Relaxed structures: Fm-3m TaC(100) on P-3m1 PtSe2(0001)

6 cells of TaC(100) on 5 of PtSe2(0001), with [01-1] along [1-100]; the film is strained by +2.5% and −1.3% in the plane and +0.0% along its normal. The learned potential PET-MAD placed the film on the substrate, for up to three pairs of terminations. DFT then relaxed up to 6 Å on each side of the interface, with the rest of the substrate held and the rest of the film rigid, and the same atoms of each slab alone.

The interface (36 C, 15 Pt, 30 Se and 36 Ta atoms), relaxed in r2SCAN+rVV10:
117
Lattice="0 6.461 0 -9.3257 -3.2305 0 0 0 40.32" pbc="T T F"
Se -7.455 -2.155 6.672
Se -9.32 1.076 6.672
Se -5.59 1.076 6.672
Se -1.86 1.076 6.672
Se -3.725 4.306 6.672
Pt -7.455 -0.001 7.977
Pt -3.725 -0.001 7.977
Pt -9.32 3.23 7.977
Pt -5.59 3.229 7.977
Pt -1.86 3.23 7.977
Se -9.323 -1.078 9.264
Se -5.593 -1.078 9.264
Se -7.458 2.153 9.264
Se -3.728 2.153 9.264
Se -1.863 5.383 9.264
Se -7.461 -2.154 11.963
Se -5.595 1.077 11.963
Se -1.865 1.077 11.963
Se -3.73 4.307 11.963
Se 0 4.307 11.963
Pt -7.461 0 13.266
Pt -3.73 0 13.266
Pt 0 0 13.266
Pt -5.595 3.231 13.266
Pt -1.865 3.231 13.266
Se -5.595 -1.077 14.569
Se -7.461 2.154 14.569
Se -3.73 2.154 14.569
Se 0 2.154 14.569
Se -1.865 5.384 14.569
Se -7.451 -2.143 17.189
Se -5.602 1.149 17.197
Se -1.87 1.114 17.165
Se -3.742 4.32 17.188
Se -0.003 4.347 17.167
Pt -7.472 0.033 18.469
Pt -3.729 0.036 18.468
Pt -0.003 0.039 18.473
Pt -5.6 3.274 18.535
Pt -1.871 3.266 18.474
Se -9.277 -1.053 19.784
Se -5.601 -1.022 19.787
Se -7.563 2.139 19.824
Se -3.646 2.141 19.823
Se -1.929 5.407 19.783
Ta -8.737 -1.08 22.544
Ta -5.601 -1.067 22.541
C -7.154 0.53 22.477
C -4.052 0.53 22.476
C -0.938 0.534 22.46
C -7.15 3.772 22.465
C -4.049 3.773 22.467
C -0.94 3.765 22.465
Ta -2.466 5.382 22.543
Ta -2.53 2.144 22.578
Ta -8.672 2.15 22.577
Ta -5.602 2.159 22.629
C -8.728 -1.07 24.689
C -5.601 -1.075 24.701
Ta -7.147 0.486 24.726
Ta -4.034 0.491 24.728
Ta -0.933 0.543 24.72
C -8.697 2.15 24.681
C -5.602 2.155 24.687
C -2.507 2.159 24.681
Ta -7.165 3.819 24.728
Ta -4.061 3.82 24.725
Ta -0.943 3.771 24.717
C -2.475 5.38 24.689
Ta -8.701 -1.076 26.905
Ta -5.604 -1.074 26.913
C -7.156 0.547 26.945
C -4.049 0.545 26.945
C -0.939 0.538 26.944
Ta -8.722 2.155 26.89
Ta -5.596 2.16 26.885
Ta -2.482 2.154 26.889
C -7.154 3.763 26.946
C -4.045 3.765 26.947
C -0.938 3.769 26.944
Ta -2.5 5.386 26.905
C -8.709 -1.075 29.148
C -5.601 -1.075 29.148
Ta -7.155 0.54 29.148
Ta -4.046 0.54 29.148
Ta -0.938 0.54 29.148
C -8.709 2.155 29.148
C -5.601 2.155 29.148
C -2.492 2.155 29.148
Ta -7.155 3.771 29.148
Ta -4.046 3.771 29.148
Ta -0.938 3.771 29.148
C -2.492 5.386 29.148
Ta -8.709 -1.076 31.317
Ta -5.6 -1.076 31.317
Ta -8.709 2.154 31.317
Ta -5.6 2.154 31.317
Ta -2.491 2.154 31.317
Ta -2.491 5.385 31.317
C -7.154 0.54 31.393
C -4.045 0.54 31.393
C -0.937 0.54 31.393
C -7.154 3.77 31.393
C -4.045 3.77 31.393
C -0.937 3.77 31.393
Ta -7.151 0.543 33.449
Ta -4.042 0.543 33.449
Ta -0.933 0.542 33.449
Ta -7.151 3.773 33.449
Ta -4.042 3.773 33.449
Ta -0.933 3.773 33.449
C -8.705 -1.075 33.665
C -5.596 -1.075 33.665
C -8.705 2.156 33.665
C -5.596 2.156 33.665
C -2.488 2.156 33.665
C -2.488 5.386 33.665

The strained slab of Fm-3m TaC(100) alone (36 C and 36 Ta atoms), relaxed in r2SCAN+rVV10:
72
Lattice="0 6.461 0 -9.3257 -3.2305 0 0 0 25.6" pbc="T T F"
C -7.157 0.554 7.186
C -4.048 0.554 7.187
C -0.94 0.554 7.186
C -7.157 3.784 7.186
C -4.048 3.784 7.186
C -0.94 3.784 7.186
Ta -8.711 -1.062 7.384
Ta -5.603 -1.062 7.384
Ta -8.711 2.169 7.384
Ta -5.603 2.169 7.384
Ta -2.494 2.169 7.384
Ta -2.494 5.399 7.384
C -8.711 -1.062 9.449
C -5.603 -1.062 9.449
C -8.711 2.169 9.449
C -5.603 2.169 9.449
C -2.494 2.169 9.449
C -2.494 5.399 9.449
Ta -7.157 0.554 9.508
Ta -4.048 0.553 9.508
Ta -0.94 0.553 9.508
Ta -7.157 3.784 9.508
Ta -4.048 3.784 9.508
Ta -0.94 3.784 9.508
Ta -8.711 -1.061 11.66
Ta -5.603 -1.061 11.66
C -7.157 0.554 11.708
C -4.048 0.554 11.708
C -0.94 0.554 11.708
Ta -8.711 2.169 11.66
Ta -5.603 2.169 11.66
Ta -2.494 2.169 11.66
C -7.157 3.785 11.708
C -4.049 3.785 11.708
C -0.94 3.785 11.708
Ta -2.494 5.4 11.66
C -8.711 -1.061 13.907
C -5.603 -1.062 13.907
Ta -7.157 0.554 13.907
Ta -4.048 0.554 13.907
Ta -0.94 0.554 13.907
C -8.711 2.169 13.907
C -5.603 2.169 13.907
C -2.494 2.169 13.907
Ta -7.157 3.784 13.907
Ta -4.048 3.784 13.907
Ta -0.94 3.784 13.907
C -2.494 5.399 13.907
Ta -8.71 -1.063 16.076
Ta -5.602 -1.063 16.076
Ta -8.71 2.168 16.076
Ta -5.602 2.168 16.076
Ta -2.493 2.168 16.076
Ta -2.493 5.398 16.076
C -7.156 0.553 16.153
C -4.047 0.553 16.153
C -0.939 0.553 16.153
C -7.156 3.784 16.153
C -4.047 3.784 16.153
C -0.939 3.784 16.153
Ta -7.152 0.556 18.208
Ta -4.044 0.556 18.208
Ta -0.935 0.556 18.208
Ta -7.152 3.787 18.208
Ta -4.044 3.787 18.208
Ta -0.935 3.787 18.208
C -8.707 -1.061 18.424
C -5.598 -1.061 18.424
C -8.707 2.169 18.424
C -5.598 2.169 18.424
C -2.49 2.169 18.424
C -2.49 5.4 18.424
